Relaxed structures: Fm-3m LaSb(100) on Fm-3m Cu(100)

4 cells of LaSb(100) on 13 of Cu(100), with [01-1] along [015]; the film is strained by −1.6% and −1.6% in the plane and +0.5% along its normal. The learned potential PET-MAD placed the film on the substrate, for up to three pairs of terminations. DFT then relaxed up to 6 Å on each side of the interface, with the rest of the substrate held and the rest of the film rigid, and the same atoms of each slab alone.

The interface (91 Cu, 16 La and 16 Sb atoms), relaxed in r2SCAN+rVV10:
123
Lattice="-7.5718 -5.0479 0 5.0479 -7.5718 0 0 0 36" pbc="T T F"
Cu -2.524 -10.097 6.575
Cu 0 -10.097 6.575
Cu -5.048 -7.573 6.575
Cu -2.524 -7.573 6.575
Cu 0 -7.573 6.575
Cu 2.524 -7.573 6.575
Cu -5.048 -5.049 6.575
Cu -2.524 -5.049 6.575
Cu 0 -5.049 6.575
Cu 2.524 -5.049 6.575
Cu -2.524 -2.525 6.575
Cu 0 -2.525 6.575
Cu 0 -0.001 6.575
Cu -1.263 -11.359 8.293
Cu -3.787 -8.835 8.293
Cu -1.263 -8.835 8.293
Cu 1.261 -8.835 8.293
Cu -6.31 -6.311 8.293
Cu -3.787 -6.311 8.293
Cu -1.263 -6.311 8.293
Cu 1.261 -6.311 8.293
Cu 3.785 -6.311 8.293
Cu -3.787 -3.787 8.293
Cu -1.263 -3.787 8.293
Cu 1.261 -3.787 8.293
Cu -1.263 -1.263 8.293
Cu -2.523 -10.095 10.071
Cu 0.001 -10.095 10.071
Cu -5.047 -7.571 10.071
Cu -2.523 -7.571 10.071
Cu 0.001 -7.571 10.071
Cu 2.525 -7.571 10.071
Cu -7.571 -5.047 10.071
Cu -5.047 -5.047 10.071
Cu -2.523 -5.047 10.071
Cu 0.001 -5.047 10.071
Cu 2.525 -5.047 10.071
Cu -2.523 -2.523 10.071
Cu 0.001 -2.523 10.071
Cu -1.262 -11.358 11.825
Cu -3.786 -8.834 11.825
Cu -1.262 -8.834 11.825
Cu 1.262 -8.834 11.825
Cu -6.31 -6.31 11.825
Cu -3.786 -6.31 11.825
Cu -1.262 -6.31 11.825
Cu 1.262 -6.31 11.825
Cu 3.786 -6.31 11.825
Cu -3.786 -3.786 11.825
Cu -1.262 -3.786 11.825
Cu 1.262 -3.786 11.825
Cu -1.262 -1.262 11.825
Cu -2.522 -10.095 13.605
Cu 0.004 -10.091 13.608
Cu -5.047 -7.571 13.599
Cu -2.508 -7.572 13.594
Cu 0.004 -7.576 13.608
Cu 2.52 -7.576 13.608
Cu 2.524 -5.063 13.594
Cu -5.047 -5.032 13.594
Cu -2.525 -5.047 13.605
Cu 0.001 -5.049 13.605
Cu -2.528 -2.52 13.608
Cu -0.015 -2.523 13.594
Cu -0.001 -0.001 13.605
Cu -3.784 -8.839 15.342
Cu -6.31 -6.303 15.342
Cu -3.779 -6.308 15.343
Cu 1.256 -3.787 15.341
Cu -1.266 -11.329 15.377
Cu -1.244 -8.843 15.412
Cu 1.262 -8.834 15.388
Cu -1.234 -6.306 15.377
Cu 1.253 -6.328 15.411
Cu 3.791 -6.337 15.376
Cu -3.777 -3.768 15.412
Cu -1.29 -3.791 15.376
Cu -1.28 -1.253 15.41
Cu -2.548 -7.578 17.02
Cu -5.041 -5.07 17.019
Cu 2.518 -5.024 17.016
Cu 0.022 -2.518 17.015
Cu -2.574 -10.093 17.206
Cu -0.037 -10.093 17.222
Cu -5.049 -7.571 17.222
Cu 2.561 -7.572 17.219
Cu 0.002 -7.534 17.221
Cu -7.521 -5.052 17.204
Cu -2.525 -5.098 17.206
Cu 0.005 -4.997 17.205
Cu -2.525 -2.561 17.219
Sb 1.269 -8.835 19.303
Sb -2.515 -11.359 19.585
Sb -1.254 -5.05 19.585
La -1.917 -8.205 19.746
La 1.902 -5.648 19.744
La -4.408 -4.45 19.745
La -0.59 -1.895 19.742
Sb -5.039 -7.573 19.8
La -2.515 -11.359 22.93
La 1.271 -8.835 22.926
La -1.253 -5.049 22.93
Sb -1.872 -8.209 22.961
La -5.039 -7.573 22.981
Sb 1.896 -5.692 22.96
Sb -4.403 -4.405 22.961
Sb -0.635 -1.889 22.959
Sb -2.517 -11.358 26.203
Sb 1.269 -8.834 26.203
La -1.883 -8.205 26.228
Sb -5.041 -7.572 26.203
La 1.903 -5.681 26.228
Sb -1.255 -5.048 26.203
La -4.407 -4.419 26.228
La -0.621 -1.895 26.228
La -2.514 -11.354 29.371
La 1.272 -8.83 29.371
La -5.038 -7.568 29.371
La -1.252 -5.044 29.371
Sb -1.883 -8.2 29.542
Sb 1.903 -5.676 29.542
Sb -4.407 -4.414 29.542
Sb -0.621 -1.89 29.542

The strained slab of Fm-3m LaSb(100) alone (16 La and 16 Sb atoms), relaxed in r2SCAN+rVV10:
32
Lattice="-7.5718 -5.0479 0 5.0479 -7.5718 0 0 0 23.04" pbc="T T F"
Sb -2.516 -11.35 6.571
Sb 1.27 -8.826 6.571
Sb -5.04 -7.564 6.571
Sb -1.254 -5.04 6.571
La -1.885 -8.195 6.683
La 1.901 -5.672 6.683
La -4.409 -4.41 6.683
La -0.623 -1.886 6.683
La -2.518 -11.354 9.854
La 1.268 -8.831 9.854
Sb -1.887 -8.199 9.89
La -5.042 -7.569 9.854
Sb 1.899 -5.676 9.89
La -1.256 -5.045 9.854
Sb -4.411 -4.413 9.89
Sb -0.625 -1.89 9.89
Sb -2.521 -11.36 13.138
Sb 1.265 -8.836 13.138
Sb -5.044 -7.574 13.138
Sb -1.259 -5.05 13.138
La -1.887 -8.207 13.163
La 1.899 -5.683 13.163
La -4.411 -4.421 13.163
La -0.625 -1.897 13.163
La -2.518 -11.356 16.306
La 1.268 -8.832 16.306
La -5.042 -7.57 16.306
La -1.256 -5.046 16.306
Sb -1.887 -8.202 16.477
Sb 1.899 -5.678 16.477
Sb -4.411 -4.416 16.477
Sb -0.625 -1.892 16.477
